Relaxed structures from a DFT study of these cases:
- an inhibitor layer of pinacolborane (bound by HBpin → BC6H12O2* + ½ H2) on bare Ru(0001)
- a full inhibitor layer of pinacolborane (bound by HBpin → BC6H12O2* + ½ H2) on bare Ru(0001)

They can include metastable forms and reference structures, such as a clean host or a free molecule. Learned potentials proposed many of the starting structures, and made any amorphous part.

A slab (B3C18H36O6Ru100), relaxed in r2SCAN+rVV10 with the first 50 atoms held:
163
Lattice="13.485 0 0 -6.7425 11.6784 0 0 0 25" pbc="T T F"
Ru 0 1.557 6
Ru 2.697 1.557 6
Ru 5.394 1.557 6
Ru 8.091 1.557 6
Ru 10.788 1.557 6
Ru -1.349 3.893 6
Ru 1.348 3.893 6
Ru 4.045 3.893 6
Ru 6.742 3.893 6
Ru 9.439 3.893 6
Ru -2.697 6.229 6
Ru 0 6.229 6
Ru 2.697 6.229 6
Ru 5.394 6.229 6
Ru 8.091 6.229 6
Ru -4.046 8.564 6
Ru -1.349 8.564 6
Ru 1.348 8.564 6
Ru 4.045 8.564 6
Ru 6.742 8.564 6
Ru -5.394 10.9 6
Ru -2.697 10.9 6
Ru 0 10.9 6
Ru 2.697 10.9 6
Ru 5.394 10.9 6
Ru 1.348 0.779 8.126
Ru 4.045 0.779 8.126
Ru 6.742 0.779 8.126
Ru 9.439 0.779 8.126
Ru 12.136 0.779 8.126
Ru 0 3.114 8.126
Ru 2.697 3.114 8.126
Ru 5.394 3.114 8.126
Ru 8.091 3.114 8.126
Ru 10.788 3.114 8.126
Ru -1.349 5.45 8.126
Ru 1.348 5.45 8.126
Ru 4.045 5.45 8.126
Ru 6.742 5.45 8.126
Ru 9.439 5.45 8.126
Ru -2.697 7.786 8.126
Ru 0 7.786 8.126
Ru 2.697 7.786 8.126
Ru 5.394 7.786 8.126
Ru 8.091 7.786 8.126
Ru -4.046 10.121 8.126
Ru -1.349 10.121 8.126
Ru 1.348 10.121 8.126
Ru 4.045 10.121 8.126
Ru 6.742 10.121 8.126
Ru 8.081 1.55 10.233
Ru -0.001 1.567 10.242
Ru 2.701 1.551 10.229
Ru 10.792 1.566 10.246
Ru -1.343 3.888 10.229
Ru 1.347 3.881 10.248
Ru 0.016 6.24 10.237
Ru 2.691 6.241 10.243
Ru -1.345 8.554 10.245
Ru -5.393 10.898 10.237
Ru 5.388 10.907 10.242
Ru 5.388 1.546 10.253
Ru 4.039 3.883 10.266
Ru 6.731 3.884 10.262
Ru 9.45 3.902 10.253
Ru -2.705 6.232 10.259
Ru 5.403 6.243 10.254
Ru 8.104 6.229 10.267
Ru -4.039 8.563 10.256
Ru 1.348 8.568 10.265
Ru 4.044 8.558 10.259
Ru 6.758 8.563 10.26
Ru -2.701 10.908 10.258
Ru 0.002 10.903 10.254
Ru 2.696 10.894 10.258
Ru 6.727 0.735 12.29
Ru 9.452 0.732 12.283
Ru 4.07 0.776 12.286
Ru 12.108 0.79 12.278
Ru 5.377 3.044 12.346
Ru -0.051 3.091 12.291
Ru 8.11 3.083 12.286
Ru 2.67 3.163 12.333
Ru 1.368 5.432 12.313
Ru 6.744 5.426 12.345
Ru 4.028 5.506 12.282
Ru 9.46 5.469 12.342
Ru -2.698 7.811 12.287
Ru 0.016 7.82 12.303
Ru 2.677 7.82 12.297
Ru 5.424 7.834 12.32
Ru -3.98 10.103 12.334
Ru -1.323 10.116 12.293
Ru 1.344 10.121 12.313
Ru 4.013 10.124 12.29
Ru 6.68 10.144 12.295
Ru 1.336 0.826 12.382
Ru 10.717 3.064 12.362
Ru -1.343 5.504 12.356
Ru 8.055 7.798 12.353
B 5.473 4.726 14.004
H -1.234 5.963 13.975
B -5.403 11.075 13.979
H 1.262 0.792 14.103
H 8.325 2.836 14.123
H 6.667 5.337 14.097
C 9.48 2.718 14.165
C 2.291 4.092 14.238
B -1.969 4.753 14.203
H 1.585 4.996 14.236
H 6.058 7.777 14.307
C 7.174 7.979 14.313
O 4.334 5.453 14.483
O 6.917 10.417 14.497
H 9.535 1.69 14.561
O 5.46 3.429 14.591
O -4.251 10.462 14.556
H 3.381 1.717 14.684
O 10.174 4.985 14.656
H -3.724 7.814 14.732
H 1.66 3.362 14.762
H 7.558 7.106 14.853
O -1.307 3.889 15.069
H 11.547 1.368 15.178
C 3.419 4.53 15.182
C 7.323 9.201 15.218
C 9.844 3.713 15.289
C 4.4 3.382 15.612
C -4.684 9.541 15.616
C 3.809 1.994 15.651
H 7.802 4.216 15.67
C -3.742 8.362 15.679
H 4.585 1.27 15.906
H 2.233 6.136 15.946
H -2.731 8.707 15.902
C 11.199 3.348 15.987
H 5.367 8.897 16.031
C 11.468 1.863 16.148
C 8.687 3.934 16.239
C 2.837 5.32 16.345
H 3.018 1.941 16.403
C 6.376 9.08 16.404
H -4.059 7.668 16.462
H 10.679 1.381 16.732
H 12.416 1.725 16.673
H 8.461 3.009 16.776
H -5.245 11.245 16.838
C 5.122 3.687 16.918
H 2.19 4.68 16.948
H 5.592 4.672 16.895
C -4.589 10.373 16.889
H 8.903 4.719 16.963
H 3.611 5.747 16.98
H 6.667 8.237 17.035
H 6.358 9.986 17.008
H -3.561 10.721 16.999
H 5.899 2.938 17.068
H -2.308 5.146 17.196
C -2.1 4.081 17.31
H -1.061 3.967 17.623
H 4.433 3.647 17.763
H -4.854 9.784 17.768
H 10.741 3.672 18.091
